Relaxed crystal structures

Ba2AuO2I (R-3m), relaxed in HSE06:
{"group": "R-3m", "cell": {"a": 4.36, "c": 31.51}, "sites": [["Ba", "6c", 0, 0, 0.2508], ["Au", "3a", 0, 0, 0], ["O", "6c", 0, 0, 0.0634], ["I", "3b", 0, 0, 0.5]]}

BaAuBi (P63/mmc), relaxed in HSE06:
{"group": "P6_3/mmc", "cell": {"a": 4.93, "c": 9.42}, "sites": [["Ba", "2a", 0, 0, 0], ["Au", "2c", "1/3", "2/3", 0.25], ["Bi", "2d", "1/3", "2/3", 0.75]]}

Ba2AuBi (Fm-3m), relaxed in HSE06:
{"group": "Fm-3m", "cell": {"a": 8.367}, "sites": [["Ba", "8c", 0.25, 0.25, 0.25], ["Au", "4a", 0, 0, 0], ["Bi", "4b", 0.5, 0.5, 0.5]]}

K2Ba4AuBi3 (I4/mmm), relaxed in HSE06:
{"group": "I4/mmm", "cell": {"a": 5.939, "c": 25.51}, "sites": [["Bi", "2a", 0, 0, 0], ["Au", "2b", 0, 0, 0.5], ["Ba", "8g", 0, 0.5, 0.0804], ["Bi", "4e", 0, 0, 0.3399], ["K", "4d", 0, 0.5, 0.25]]}

Ba3AuBiI2 (P4/mmm), relaxed in HSE06:
{"group": "P4/mmm", "cell": {"a": 6.986, "c": 7.083}, "sites": [["Bi", "1a", 0, 0, 0], ["Ba", "2f", 0, 0.5, 0], ["Ba", "1b", 0, 0, 0.5], ["Au", "1c", 0.5, 0.5, 0], ["I", "2e", 0, 0.5, 0.5]]}

BaAuI3 (P4/nmm), relaxed in HSE06:
{"group": "P4/nmm", "origin": 2, "cell": {"a": 6.068, "c": 12.939}, "sites": [["I", "2a", 0.75, 0.25, 0], ["Au", "2b", 0.75, 0.25, 0.5], ["Ba", "2c", 0.25, 0.25, 0.1568], ["I", "4f", 0.75, 0.25, 0.3019]]}

Ba2AuI5 (C2/m), relaxed in HSE06:
{"group": "C2/m", "cell": {"a": 15.531, "b": 4.802, "c": 12.453, "beta": 119.4}, "sites": [["I", "2a", 0, 0, 0], ["Au", "2c", 0, 0, 0.5], ["Ba", "4i", 0.4239, 0, 0.1495], ["I", "4i", 0.0888, 0, 0.3721], ["I", "4i", 0.7691, 0, 0.1583]]}

Ba2AuI4Br (C2/m), relaxed in HSE06:
{"group": "C2/m", "cell": {"a": 12.931, "b": 4.859, "c": 12.345, "beta": 112.85}, "sites": [["Br", "2a", 0, 0, 0], ["Au", "2c", 0, 0, 0.5], ["Ba", "4i", 0.4432, 0, 0.1523], ["I", "4i", 0.1073, 0, 0.3636], ["I", "4i", 0.7508, 0, 0.1543]]}

Ba2AuI5 (C2/m), relaxed in HSE06:
{"group": "C2/m", "cell": {"a": 20.115, "b": 4.78, "c": 8.681, "beta": 99.4}, "sites": [["I", "2a", 0, 0, 0], ["Au", "2c", 0, 0, 0.5], ["Ba", "4i", 0.3715, 0, 0.0719], ["I", "4i", 0.875, 0, 0.3779], ["I", "4i", 0.2099, 0, 0.1719]]}
